Relaxed crystal structures

SnGeO3 (R-3), relaxed in r2SCAN+rVV10:
{"group": "R-3", "cell": {"a": 4.924, "c": 20.86}, "sites": [["Ge", "6c", 0, 0, 0.1668], ["Sn", "6c", 0, 0, 0.3945], ["O", "18f", 0.0005, 0.3638, 0.5499]]}

InNbO3 (R-3), relaxed in r2SCAN+rVV10:
{"group": "R-3", "cell": {"a": 5.265, "c": 20.963}, "sites": [["Nb", "6c", 0, 0, 0.1767], ["In", "6c", 0, 0, 0.3798], ["O", "18f", 0.0056, 0.3726, 0.5519]]}

InTaO3 (R-3), relaxed in r2SCAN+rVV10:
{"group": "R-3", "cell": {"a": 5.269, "c": 21.032}, "sites": [["Ta", "6c", 0, 0, 0.1705], ["In", "6c", 0, 0, 0.3792], ["O", "18f", 0.0029, 0.3745, 0.5518]]}

TiSnO3 (P4mm), relaxed in r2SCAN+rVV10:
{"group": "P4mm", "cell": {"a": 3.806, "c": 4.459}, "sites": [["Sn", "1a", 0, 0, 0], ["Ti", "1b", 0.5, 0.5, 0.57], ["O", "1b", 0.5, 0.5, 0.1856], ["O", "2c", 0.5, 0, 0.6945]]}

TiSnO3 (P-31m), relaxed in r2SCAN+rVV10:
{"group": "P-31m", "cell": {"a": 5.056, "c": 8.994}, "sites": [["Ti", "2c", "1/3", "2/3", 0], ["Sn", "2e", 0, 0, 0.2444], ["O", "6k", 0.3551, 0, 0.1187]]}
